Relaxed surfaces of Cu7Be6 (P4/m)

Miller indices refer to the conventional cell with roughly a = 9.7 Å, c = 2.7 Å. A slab's termination, or an adsorbate's site, needn't be the most stable one. Unless it was free, the lattice is the bulk crystal's, which may come from another functional.

A (321) slab (72 Be and 84 Cu atoms), relaxed in r2SCAN:
156
Lattice="11.1032 0 0 -3.8226 12.0015 0 0 0 23.7685" pbc="T T F"
Cu 7.273 4.105 7.072
Cu 4.837 4.448 7.107
Cu 7.046 6.565 7.086
Be 3.368 0.34 7.228
Cu 1.095 0.829 7.198
Be 9.926 1.313 7.236
Cu 7.613 1.675 7.209
Be 5.324 2.175 7.205
Cu 3.037 2.62 7.195
Be 0.799 3.141 7.196
Cu 9.666 3.607 7.192
Be 2.617 4.906 7.166
Cu 0.418 5.443 7.164
Be -1.849 5.917 7.181
Cu 2.426 7.258 7.194
Be 0.171 7.756 7.212
Cu -2.092 8.242 7.182
Be 6.763 8.806 7.165
Cu 4.427 9.133 7.19
Be 2.136 9.57 7.217
Cu -0.14 10.052 7.208
Be -2.432 10.531 7.203
Cu 6.407 11.043 7.176
Be 4.112 11.419 7.234
Cu 1.827 11.872 7.213
Be 4.708 6.817 7.299
Be 6.642 0.78 9.046
Be 2.085 1.715 9.031
Be 8.637 2.666 8.999
Be 4.04 3.545 9.022
Be -0.493 4.518 9.031
Cu 5.996 5.468 8.967
Cu 3.584 5.816 9.015
Be 1.384 6.334 8.986
Be 8.004 7.288 9.003
Cu 5.783 7.9 9.012
Be 3.448 8.17 9.01
Be -1.121 9.125 9.024
Be 5.424 10.131 8.975
Be 0.837 10.963 9.036
Be -3.719 11.92 9.021
Cu 8.931 0.383 9.08
Cu 4.363 1.258 9.092
Cu -0.18 2.222 9.086
Cu 6.33 3.049 9.097
Cu 1.753 4.014 9.109
Cu 8.376 4.969 9.099
Cu -0.846 6.818 9.056
Cu 1.155 8.665 9.087
Cu 7.71 9.617 9.1
Cu 3.114 10.492 9.083
Cu -1.444 11.416 9.093
Cu 4.452 9.23 10.845
Cu 1.105 0.805 10.917
Cu 7.652 1.753 10.905
Cu 3.067 2.63 10.929
Cu 9.611 3.578 10.909
Cu 0.481 5.406 10.92
Cu 4.733 6.81 10.937
Cu 2.343 7.246 10.85
Be 0.124 7.707 10.947
Cu -2.118 8.203 10.902
Cu -0.141 10.026 10.923
Cu 6.41 10.978 10.91
Be 4.126 11.474 10.943
Cu 1.83 11.874 10.928
Be 3.379 0.327 10.97
Be 9.934 1.279 10.958
Be 5.355 2.149 10.984
Be 0.785 3.1 10.989
Be 7.326 4.053 10.959
Cu 5.022 4.395 10.952
Be 2.762 4.948 10.988
Be -1.764 5.891 10.968
Cu 7.122 6.366 10.954
Be 6.707 8.662 10.979
Be 2.149 9.57 10.988
Be -2.412 10.511 10.985
Cu 8.945 0.355 12.84
Be 6.658 0.836 12.784
Be 2.078 1.706 12.811
Be 8.634 2.658 12.798
Cu 6.36 3.112 12.841
Be 4.064 3.513 12.825
Be -0.501 4.475 12.784
Cu 8.331 4.96 12.845
Be 6.042 5.416 12.781
Be 1.483 6.324 12.79
Be 8.066 7.279 12.822
Cu 3.457 8.177 12.832
Cu 1.068 8.621 12.814
Be -1.149 9.095 12.801
Cu 7.709 9.58 12.848
Be 5.428 10.038 12.78
Cu 3.168 10.592 12.817
Be 0.864 10.933 12.809
Be -3.698 11.886 12.78
Cu 4.361 1.232 12.863
Cu -0.196 2.18 12.851
Cu 1.78 4.008 12.858
Cu 3.738 5.757 12.924
Cu -0.796 6.783 12.866
Cu 5.847 7.74 12.918
Cu -1.421 11.408 12.86
Cu 1.089 0.763 14.683
Be 9.928 1.27 14.737
Cu 7.65 1.727 14.676
Be 5.371 2.205 14.723
Cu 3.081 2.602 14.688
Be 0.805 3.067 14.747
Cu 9.634 3.571 14.675
Be 7.353 4.023 14.732
Cu 5.076 4.494 14.686
Cu 0.48 5.37 14.668
Be -1.792 5.861 14.745
Cu 7.035 6.321 14.682
Cu -2.068 8.168 14.712
Cu -0.186 10.018 14.67
Be -2.42 10.468 14.738
Cu 6.437 10.972 14.66
Be 4.15 11.441 14.747
Cu 1.86 11.937 14.672
Be 3.375 0.319 14.77
Be 2.766 4.855 14.793
Be 4.742 6.817 14.758
Cu 2.407 7.087 14.757
Be 0.186 7.698 14.765
Be 6.806 8.652 14.782
Cu 4.606 9.17 14.753
Cu 2.194 9.518 14.801
Be 2.087 1.672 16.533
Be 8.645 2.645 16.54
Be 4.078 3.567 16.534
Be 3.482 8.169 16.47
Cu 8.976 0.364 16.573
Be 6.689 0.81 16.564
Cu 4.4 1.31 16.559
Cu -0.186 2.155 16.57
Cu 6.363 3.115 16.555
Cu 1.783 3.943 16.593
Be -0.481 4.456 16.566
Cu 8.33 4.935 16.56
Be 6.054 5.417 16.552
Cu 3.763 5.853 16.578
Be 1.428 6.18 16.603
Cu -0.821 6.744 16.586
Be 8.019 7.23 16.557
Cu 5.764 7.729 16.575
Be -1.065 9.069 16.588
Cu 7.772 9.544 16.604
Be 5.573 10.08 16.602
Cu -1.476 11.379 16.576
Be -3.712 11.846 16.573
Cu 1.144 8.421 16.683
Cu 3.353 10.538 16.662
Cu 0.917 10.881 16.696

A (150) slab (72 Be and 84 Cu atoms), relaxed in r2SCAN:
156
Lattice="2.6597 0 0 0 49.6951 0 0 0 23.974" pbc="T T F"
Cu 1.33 47.842 6.862
Cu 0 38.205 7.109
Be 0 0.046 7.238
Be 0 7.716 7.212
Cu 1.33 9.64 7.217
Cu 1.33 17.257 7.158
Be 0 19.167 7.248
Cu 1.33 40.272 7.202
Cu 1.33 44.018 7.226
Be 0 45.935 7.244
Cu 1.33 1.971 7.263
Be 0 3.883 7.271
Cu 1.33 5.793 7.283
Be 0 11.546 7.269
Cu 1.33 13.453 7.294
Be 0 15.353 7.271
Cu 1.33 21.068 7.283
Be 0 22.966 7.317
Cu 1.33 24.867 7.329
Cu 1.33 32.417 7.343
Cu 1.33 36.135 7.289
Be 0 42.136 7.251
Be 0 26.758 7.352
Cu 1.33 28.647 7.352
Be 0 30.535 7.357
Be 0 34.281 7.372
Cu 0 47.802 8.891
Be 0 9.645 9.049
Be 0 17.262 8.952
Be 0 40.121 9.048
Cu 1.33 0.149 9.144
Be 0 1.998 9.108
Be 0 5.8 9.136
Cu 1.33 7.727 9.06
Be 0 13.445 9.127
Cu 1.33 19.18 9.131
Be 0 21.077 9.119
Be 0 36.249 9.127
Cu 1.33 42.03 9.132
Be 0 43.901 9.07
Cu 1.33 3.876 9.152
Cu 1.33 11.552 9.153
Cu 1.33 15.343 9.164
Cu 1.33 22.964 9.196
Be 0 24.854 9.16
Cu 1.33 26.759 9.239
Be 0 28.661 9.183
Cu 1.33 30.556 9.235
Be 0 32.455 9.175
Cu 1.33 38.182 9.179
Cu 1.33 45.754 9.153
Cu 1.33 34.349 9.253
Cu 1.33 17.268 10.804
Cu 1.33 40.105 10.946
Cu 1.33 1.903 11.014
Cu 1.33 5.621 11.037
Cu 1.33 9.717 10.95
Cu 1.33 13.453 11.021
Be 0 19.161 11.044
Cu 1.33 21.064 11.018
Cu 1.33 36.304 11.018
Be 0 42.011 11.012
Cu 1.33 43.923 10.981
Be 0 45.845 11.033
Cu 1.33 47.769 10.972
Be 0 49.684 11.031
Be 0 3.774 11.06
Cu 0 7.666 11.12
Be 0 11.574 11.061
Be 0 15.36 11.102
Be 0 22.965 11.077
Cu 1.33 24.871 11.056
Be 0 26.774 11.136
Cu 1.33 28.672 11.07
Be 0 30.575 11.113
Cu 1.33 32.48 11.08
Be 0 34.394 11.143
Be 0 38.208 11.064
Be 0 40.148 12.831
Be 0 47.768 12.838
Be 0 1.883 12.897
Be 0 5.687 12.93
Be 0 9.487 12.872
Be 0 13.273 12.913
Cu 0 17.182 12.854
Cu 1.33 19.227 12.936
Be 0 21.074 12.914
Be 0 24.858 12.943
Be 0 28.698 12.941
Be 0 36.335 12.91
Cu 1.33 42.062 12.894
Be 0 43.968 12.86
Cu 1.33 45.871 12.904
Cu 1.33 49.671 12.918
Cu 1.33 3.783 12.956
Cu 1.33 11.394 12.953
Cu 1.33 15.131 13.024
Cu 1.33 22.944 12.96
Cu 1.33 26.774 13.001
Cu 1.33 30.62 12.993
Be 0 32.531 12.962
Cu 1.33 34.438 13.028
Cu 1.33 38.238 12.956
Cu 1.33 7.58 13.17
Cu 1.33 40.194 14.721
Cu 1.33 43.986 14.739
Cu 1.33 47.784 14.735
Cu 1.33 1.883 14.778
Cu 1.33 5.668 14.843
Cu 1.33 9.504 14.81
Be 0 11.402 14.847
Cu 1.33 13.296 14.821
Be 0 19.047 14.838
Cu 1.33 20.971 14.822
Cu 1.33 24.699 14.83
Cu 1.33 28.789 14.821
Cu 1.33 32.512 14.842
Cu 1.33 36.36 14.795
Be 0 38.293 14.847
Be 0 42.087 14.799
Be 0 45.881 14.791
Be 0 49.688 14.814
Be 0 3.77 14.855
Be 0 15.202 14.925
Cu 1.33 17.12 14.914
Be 0 22.85 14.866
Be 0 30.641 14.904
Be 0 34.421 14.926
Be 0 7.586 15.022
Cu 0 26.74 15.083
Be 0 40.261 16.602
Cu 1.33 42.126 16.631
Be 0 44.008 16.617
Cu 1.33 45.896 16.622
Be 0 47.785 16.622
Cu 1.33 49.676 16.645
Be 0 1.882 16.657
Cu 1.33 3.779 16.691
Be 0 5.68 16.726
Be 0 9.495 16.703
Cu 1.33 11.395 16.68
Be 0 13.301 16.705
Cu 1.33 19.055 16.691
Be 0 20.964 16.703
Cu 1.33 22.877 16.711
Be 0 24.801 16.736
Be 0 28.607 16.73
Cu 1.33 30.525 16.748
Be 0 32.406 16.723
Cu 1.33 38.408 16.685
Cu 1.33 7.59 16.816
Cu 1.33 15.207 16.757
Be 0 17.132 16.762
Cu 1.33 34.27 16.772
Cu 0 36.338 16.865
Cu 1.33 26.7 17.112

A (100) slab (48 Be and 56 Cu atoms), relaxed in r2SCAN:
104
Lattice="2.6597 0 0 0 19.492 0 0 0 33.632" pbc="T T F"
Cu 0 0.047 7.113
Cu 1.33 17.509 7.53
Cu 1.33 7.876 7.626
Be 0 6.031 7.958
Be 0 15.695 7.952
Cu 1.33 4.176 8.271
Cu 1.33 13.865 8.29
Be 0 2.295 8.549
Be 0 12.024 8.65
Cu 1.33 10.134 8.87
Cu 1.33 0.462 9.062
Be 0 18.014 9.322
Be 0 8.289 9.382
Cu 1.33 6.392 9.815
Cu 1.33 16.145 9.777
Be 0 4.519 10.078
Be 0 14.243 10.088
Cu 1.33 2.64 10.457
Cu 1.33 12.355 10.487
Be 0 10.462 10.736
Be 0 0.765 10.884
Cu 1.33 8.625 11.201
Cu 1.33 18.376 11.158
Be 0 6.773 11.639
Be 0 16.524 11.629
Cu 1.33 4.885 11.957
Cu 1.33 14.646 11.952
Be 0 3.019 12.325
Be 0 12.781 12.329
Cu 1.33 10.894 12.628
Cu 1.33 1.166 12.699
Be 0 9.013 13.008
Be 0 18.768 12.991
Cu 1.33 7.154 13.471
Cu 1.33 16.907 13.472
Be 0 5.285 13.821
Be 0 15.037 13.815
Cu 1.33 3.426 14.177
Cu 1.33 13.17 14.173
Be 0 11.291 14.507
Be 0 1.544 14.552
Cu 1.33 9.408 14.792
Cu 1.33 19.134 14.806
Be 0 7.56 15.342
Be 0 17.296 15.353
Cu 1.33 5.668 15.681
Cu 1.33 15.412 15.687
Be 0 3.832 16.048
Be 0 13.573 16.044
Cu 1.33 2.014 16.385
Cu 1.33 11.749 16.366
Cu 0 0.006 16.821
Cu 0 9.74 16.811
Cu 1.33 7.732 17.247
Cu 1.33 17.489 17.266
Be 0 5.914 17.584
Be 0 15.665 17.588
Cu 1.33 13.826 17.945
Cu 1.33 4.078 17.951
Be 0 2.186 18.29
Be 0 11.942 18.279
Cu 1.33 0.338 18.84
Cu 1.33 10.104 18.826
Be 0 8.202 19.08
Be 0 17.947 19.125
Cu 1.33 6.32 19.455
Cu 1.33 16.068 19.459
Be 0 4.461 19.811
Be 0 14.201 19.817
Cu 1.33 2.592 20.161
Cu 1.33 12.331 20.16
Be 0 0.733 20.624
Be 0 10.47 20.641
Cu 1.33 8.58 20.933
Cu 1.33 18.344 21.004
Be 0 6.727 21.307
Be 0 16.457 21.303
Cu 1.33 4.861 21.675
Cu 1.33 14.592 21.68
Be 0 2.973 21.993
Be 0 12.714 22.003
Cu 1.33 1.121 22.431
Cu 1.33 10.863 22.474
Be 0 8.981 22.748
Be 0 18.776 22.896
Cu 1.33 16.883 23.145
Cu 1.33 7.106 23.175
Be 0 14.995 23.544
Be 0 5.227 23.554
Cu 1.33 3.354 23.817
Cu 1.33 13.093 23.855
Be 0 1.457 24.25
Be 0 11.224 24.31
Cu 1.33 9.284 24.57
Cu 1.33 19.104 24.762
Be 0 17.214 24.982
Be 0 7.451 25.083
Cu 1.33 15.373 25.342
Cu 1.33 5.57 25.361
Be 0 3.715 25.674
Be 0 13.543 25.68
Cu 1.33 1.87 26.006
Cu 1.33 11.729 26.102
Cu 0 9.699 26.519

A (130) slab (48 Be and 56 Cu atoms), relaxed in r2SCAN:
104
Lattice="2.6597 0 0 0 30.8196 0 0 0 26.6575" pbc="T T F"
Be 0 20.745 7.336
Cu 1.33 22.569 7.427
Cu 1.33 9.033 7.625
Be 0 24.454 7.623
Be 0 10.88 7.855
Cu 1.33 26.336 7.86
Cu 1.33 12.735 8.048
Be 0 28.239 8.077
Be 0 14.581 8.326
Cu 1.33 30.128 8.307
Cu 0 18.49 8.389
Cu 1.33 16.424 8.518
Be 0 1.186 8.551
Cu 1.33 3.066 8.761
Be 0 4.94 8.942
Cu 1.33 6.859 8.964
Cu 1.33 20.419 9.077
Be 0 22.312 9.268
Be 0 8.731 9.417
Cu 1.33 24.185 9.486
Cu 1.33 10.646 9.736
Be 0 26.103 9.687
Be 0 12.527 9.861
Cu 1.33 28.01 9.912
Be 0 29.917 10.129
Cu 1.33 14.413 10.197
Cu 1.33 0.988 10.429
Be 0 16.32 10.372
Be 0 2.889 10.587
Cu 1.33 18.238 10.563
Cu 1.33 4.779 10.811
Be 0 6.709 10.814
Be 0 20.143 10.938
Cu 1.33 22.022 11.12
Cu 1.33 8.583 11.286
Be 0 23.868 11.364
Cu 1.33 25.711 11.547
Be 0 10.458 11.579
Cu 1.33 12.347 11.768
Cu 0 27.722 11.954
Cu 1.33 29.78 12.027
Be 0 14.244 12.058
Be 0 0.797 12.326
Cu 1.33 16.133 12.255
Cu 1.33 2.671 12.469
Be 0 18.012 12.486
Be 0 4.561 12.74
Cu 1.33 6.481 12.677
Cu 1.33 19.889 12.764
Be 0 21.78 12.994
Be 0 8.329 13.199
Cu 1.33 23.68 13.241
Cu 1.33 10.222 13.416
Be 0 25.572 13.459
Be 0 12.121 13.663
Cu 1.33 14.012 13.894
Be 0 29.341 13.917
Cu 1.33 27.421 13.981
Cu 1.33 0.411 14.188
Be 0 15.889 14.171
Be 0 2.285 14.332
Cu 1.33 17.768 14.402
Cu 1.33 4.122 14.631
Be 0 19.658 14.6
Cu 0 6.179 14.704
Cu 1.33 21.555 14.889
Cu 1.33 8.19 15.11
Be 0 23.444 15.079
Be 0 10.033 15.294
Cu 1.33 25.319 15.371
Cu 1.33 11.879 15.538
Be 0 13.758 15.72
Be 0 27.192 15.843
Cu 1.33 29.122 15.847
Be 0 0.193 16.071
Cu 1.33 15.664 16.094
Cu 1.33 2.094 16.229
Be 0 17.582 16.285
Be 0 3.984 16.528
Cu 1.33 19.489 16.461
Cu 1.33 5.892 16.745
Be 0 21.374 16.796
Cu 1.33 23.255 16.922
Be 0 7.798 16.971
Cu 1.33 9.716 17.172
Be 0 25.171 17.24
Be 0 11.589 17.389
Cu 1.33 13.482 17.581
Cu 1.33 27.043 17.693
Be 0 28.961 17.716
Cu 1.33 0.016 17.896
Be 0 1.896 18.106
Cu 1.33 17.477 18.14
Cu 0 15.411 18.269
Be 0 19.32 18.332
Cu 1.33 3.773 18.35
Be 0 5.662 18.581
Cu 1.33 21.166 18.61
Cu 1.33 7.566 18.798
Be 0 23.021 18.802
Be 0 9.448 19.034
Cu 1.33 24.868 19.032
Cu 1.33 11.332 19.231
Be 0 13.156 19.321

A (001) slab (48 Be and 56 Cu atoms), relaxed in r2SCAN with the first 52 atoms held:
104
Lattice="9.746 0 0 0 9.746 0 0 0 23.4489" pbc="T T F"
Cu 0 0 9.73
Be 5.925 0.748 9.73
Be 2.23 1.518 9.73
Be 8.228 2.23 9.73
Be 4.486 3.016 9.73
Be 0.748 3.821 9.73
Be 6.73 4.486 9.73
Be 3.016 5.26 9.73
Be 8.998 5.925 9.73
Be 5.26 6.73 9.73
Be 1.518 7.516 9.73
Be 7.516 8.228 9.73
Be 3.821 8.998 9.73
Cu 7.734 0.39 11.06
Cu 4.1 1.152 11.06
Cu 0.39 2.012 11.06
Cu 6.349 2.618 11.06
Cu 2.618 3.397 11.06
Cu 8.594 4.1 11.06
Cu 4.873 4.873 11.06
Cu 1.152 5.646 11.06
Cu 7.128 6.349 11.06
Cu 3.397 7.128 11.06
Cu 9.356 7.734 11.06
Cu 5.646 8.594 11.06
Cu 2.012 9.356 11.06
Cu 0 0 12.389
Be 5.925 0.748 12.389
Be 2.23 1.518 12.389
Be 8.228 2.23 12.389
Be 4.486 3.016 12.389
Be 0.748 3.821 12.389
Be 6.73 4.486 12.389
Be 3.016 5.26 12.389
Be 8.998 5.925 12.389
Be 5.26 6.73 12.389
Be 1.518 7.516 12.389
Be 7.516 8.228 12.389
Be 3.821 8.998 12.389
Cu 7.734 0.39 13.719
Cu 4.1 1.152 13.719
Cu 0.39 2.012 13.719
Cu 6.349 2.618 13.719
Cu 2.618 3.397 13.719
Cu 8.594 4.1 13.719
Cu 4.873 4.873 13.719
Cu 1.152 5.646 13.719
Cu 7.128 6.349 13.719
Cu 3.397 7.128 13.719
Cu 9.356 7.734 13.719
Cu 5.646 8.594 13.719
Cu 2.012 9.356 13.719
Cu 0 0 7.016
Be 5.947 0.749 7.215
Be 2.215 1.506 7.23
Be 8.24 2.215 7.23
Be 4.496 3.015 7.236
Be 0.749 3.799 7.215
Be 6.731 4.496 7.236
Be 3.015 5.25 7.236
Be 8.997 5.947 7.215
Be 5.25 6.731 7.236
Be 1.506 7.531 7.23
Be 7.531 8.24 7.23
Be 3.799 8.997 7.215
Cu 4.099 1.144 8.342
Cu 6.36 2.614 8.347
Cu 2.614 3.386 8.347
Cu 8.602 4.099 8.342
Cu 1.144 5.647 8.342
Cu 7.132 6.36 8.347
Cu 3.386 7.132 8.347
Cu 5.647 8.602 8.342
Cu 7.762 0.383 8.363
Cu 0.383 1.984 8.363
Cu 4.873 4.873 8.354
Cu 9.363 7.762 8.363
Cu 1.984 9.363 8.363
Cu 0 0 15.114
Be 5.925 0.748 15.095
Be 2.227 1.508 15.104
Be 8.238 2.227 15.104
Be 4.483 3.01 15.093
Be 0.748 3.821 15.095
Be 6.736 4.483 15.093
Be 3.01 5.263 15.093
Be 8.998 5.925 15.095
Be 5.263 6.736 15.093
Be 1.508 7.519 15.104
Be 7.519 8.238 15.104
Be 3.821 8.998 15.095
Cu 7.723 0.398 16.386
Cu 4.113 1.152 16.363
Cu 0.398 2.023 16.386
Cu 6.343 2.627 16.351
Cu 2.627 3.403 16.351
Cu 8.594 4.113 16.363
Cu 4.873 4.873 16.356
Cu 1.152 5.633 16.363
Cu 7.119 6.343 16.351
Cu 3.403 7.119 16.351
Cu 9.348 7.723 16.386
Cu 5.633 8.594 16.363
Cu 2.023 9.348 16.386

A (320) slab (48 Be and 56 Cu atoms), relaxed in r2SCAN with the first 52 atoms held:
104
Lattice="2.6597 0 0 0 35.1397 0 0 0 23.7689" pbc="T T F"
Be 0 0.001 9.814
Be 0 2.708 9.809
Cu 0 5.406 9.835
Be 0 13.494 9.834
Be 0 16.179 9.773
Be 0 18.947 9.84
Be 0 21.686 9.796
Be 0 27.005 9.829
Be 0 32.458 9.836
Be 0 8.104 9.861
Be 0 10.811 9.856
Be 0 24.266 9.874
Be 0 29.773 9.897
Cu 1.33 17.48 11.08
Cu 1.33 20.379 11.097
Cu 1.33 1.355 11.151
Cu 1.33 9.469 11.21
Cu 1.33 12.164 11.186
Cu 1.33 14.859 11.163
Cu 1.33 22.972 11.222
Cu 1.33 25.656 11.194
Cu 1.33 28.346 11.183
Cu 1.33 31.121 11.19
Cu 1.33 33.811 11.178
Cu 1.33 3.948 11.276
Cu 1.33 6.847 11.293
Be 0 0.062 12.499
Be 0 5.38 12.532
Be 0 10.833 12.539
Be 0 13.516 12.517
Be 0 16.224 12.512
Cu 0 18.921 12.538
Be 0 27.009 12.537
Be 0 29.695 12.476
Be 0 32.462 12.543
Be 0 2.641 12.577
Be 0 8.148 12.6
Be 0 21.619 12.564
Be 0 24.327 12.559
Cu 1.33 30.996 13.783
Cu 1.33 33.895 13.8
Cu 1.33 1.348 13.925
Cu 1.33 4.031 13.898
Cu 1.33 6.722 13.886
Cu 1.33 9.496 13.893
Cu 1.33 12.187 13.881
Cu 1.33 14.871 13.854
Cu 1.33 22.984 13.913
Cu 1.33 25.679 13.889
Cu 1.33 28.374 13.866
Cu 1.33 17.463 13.979
Cu 1.33 20.362 13.996
Cu 0 27.032 7.031
Be 0 2.597 7.234
Be 0 5.423 7.312
Be 0 8.233 7.264
Be 0 10.807 7.329
Be 0 13.475 7.315
Be 0 16.207 7.323
Be 0 18.941 7.332
Be 0 21.634 7.307
Be 0 24.385 7.263
Be 0 29.707 7.315
Be 0 32.418 7.339
Be 0 35.117 7.309
Cu 1.33 3.961 8.302
Cu 1.33 6.867 8.331
Cu 1.33 1.328 8.441
Cu 1.33 14.836 8.425
Cu 1.33 17.575 8.438
Cu 1.33 20.297 8.448
Cu 1.33 23.015 8.397
Cu 1.33 33.781 8.449
Cu 1.33 9.482 8.495
Cu 1.33 12.147 8.465
Cu 1.33 25.641 8.534
Cu 1.33 28.41 8.545
Cu 1.33 31.064 8.469
Be 0 8.11 15.245
Be 0 27.011 15.247
Be 0 29.704 15.243
Be 0 0.014 15.295
Be 0 2.722 15.292
Be 0 5.393 15.275
Be 0 10.841 15.272
Be 0 13.527 15.262
Be 0 16.14 15.326
Be 0 18.911 15.285
Be 0 24.343 15.282
Cu 0 32.444 15.338
Be 0 21.678 15.357
Cu 1.33 6.766 16.526
Cu 1.33 9.463 16.523
Cu 1.33 12.175 16.545
Cu 1.33 28.324 16.53
Cu 1.33 1.406 16.575
Cu 1.33 4.067 16.562
Cu 1.33 14.817 16.587
Cu 1.33 17.545 16.561
Cu 1.33 20.268 16.577
Cu 1.33 23.033 16.593
Cu 1.33 25.689 16.553
Cu 1.33 30.863 16.641
Cu 1.33 33.994 16.686

A (120) slab (36 Be and 42 Cu atoms), relaxed in r2SCAN with the first 32 atoms held:
78
Lattice="2.6597 0 0 0 21.7927 0 0 0 27.9046" pbc="T T F"
Cu 1.33 21.242 11.429
Be 0 7.401 11.457
Cu 1.33 15.255 11.633
Be 0 1.316 11.809
Cu 1.33 9.268 11.838
Be 0 17.089 12.117
Cu 1.33 3.152 12.318
Be 0 11.072 12.497
Cu 1.33 18.928 12.606
Be 0 4.965 12.772
Cu 1.33 12.927 12.99
Be 0 20.753 13.206
Cu 1.33 6.743 13.262
Be 0 14.771 13.467
Cu 1.33 0.822 13.663
Cu 0 8.717 13.813
Cu 1.33 16.612 13.962
Be 0 2.664 14.158
Cu 1.33 10.692 14.363
Be 0 18.474 14.419
Cu 1.33 4.508 14.635
Be 0 12.47 14.853
Cu 1.33 20.298 15.019
Be 0 6.362 15.128
Cu 1.33 14.282 15.307
Be 0 0.345 15.508
Cu 1.33 8.166 15.787
Be 0 16.118 15.816
Cu 1.33 2.179 15.992
Be 0 10.033 16.168
Cu 1.33 17.985 16.196
Be 0 4.013 16.476
Cu 1.33 12.475 7.121
Be 0 14.283 7.561
Cu 1.33 16.112 7.995
Cu 1.33 10.197 8.293
Be 0 2.402 8.38
Be 0 17.921 8.483
Cu 1.33 4.187 8.714
Be 0 11.979 8.848
Cu 1.33 19.728 8.928
Be 0 6.018 9.144
Cu 0 21.756 9.3
Cu 1.33 13.845 9.403
Cu 1.33 7.884 9.576
Be 0 15.699 9.78
Cu 1.33 1.861 10.047
Be 0 9.741 10.051
Cu 1.33 17.531 10.316
Be 0 3.712 10.525
Cu 1.33 11.584 10.693
Be 0 19.419 10.757
Cu 1.33 5.561 10.954
Be 0 13.407 11.204
Cu 1.33 11.885 16.668
Cu 1.33 5.848 16.95
Be 0 19.8 16.861
Be 0 13.724 17.099
Cu 1.33 21.685 17.304
Be 0 7.638 17.607
Cu 1.33 15.554 17.594
Be 0 1.719 17.853
Cu 1.33 9.527 17.997
Cu 1.33 3.559 18.257
Cu 0 17.449 18.33
Be 0 11.384 18.477
Cu 1.33 19.478 18.681
Be 0 5.419 18.764
Cu 1.33 13.283 18.957
Be 0 21.278 19.136
Be 0 15.039 19.293
Cu 1.33 7.203 19.431
Cu 1.33 1.276 19.636
Be 0 9.054 19.809
Be 0 3.085 20.091
Cu 1.33 10.861 20.259
Cu 1.33 4.901 20.514
Be 0 12.619 20.565

A (110) slab (24 Be and 28 Cu atoms), relaxed in r2SCAN with the first 20 atoms held:
52
Lattice="2.6597 0 0 0 13.7829 0 0 0 27.4348" pbc="T T F"
Be 0 2.173 11.282
Cu 1.33 8.976 11.335
Cu 1.33 6.34 11.875
Be 0 13.279 11.862
Be 0 10.552 12.339
Cu 1.33 3.714 12.428
Cu 1.33 1.147 12.814
Be 0 7.931 12.926
Cu 1.33 12.084 13.366
Be 0 5.305 13.473
Be 0 2.65 14.009
Cu 1.33 9.529 13.961
Cu 0 0 14.513
Cu 1.33 6.891 14.513
Be 0 11.133 15.016
Cu 1.33 4.253 15.064
Be 0 8.478 15.552
Cu 1.33 1.699 15.66
Be 0 5.852 16.1
Cu 1.33 12.636 16.212
Cu 1.33 2.551 7.228
Be 0 9.48 7.338
Cu 0 6.897 7.498
Cu 1.33 13.772 7.693
Be 0 4.264 8.09
Cu 1.33 11.155 8.139
Be 0 1.551 8.719
Cu 1.33 8.491 8.781
Cu 1.33 5.777 9.229
Be 0 12.721 9.212
Cu 1.33 3.212 9.741
Be 0 10.113 9.773
Cu 1.33 0.541 10.305
Be 0 7.374 10.332
Be 0 4.765 10.827
Cu 1.33 11.684 10.798
Cu 1.33 10.059 16.604
Be 0 3.231 16.683
Cu 1.33 7.442 17.096
Be 0 0.556 17.161
Cu 1.33 4.809 17.662
Be 0 11.562 17.761
Be 0 9.012 18.195
Cu 1.33 2.201 18.285
Be 0 6.448 18.687
Cu 1.33 13.242 18.743
Be 0 3.747 19.3
Cu 1.33 10.503 19.359
Be 0 1.003 19.587
Cu 1.33 7.972 19.743
Be 0 12.168 20.092
Cu 1.33 5.441 20.176
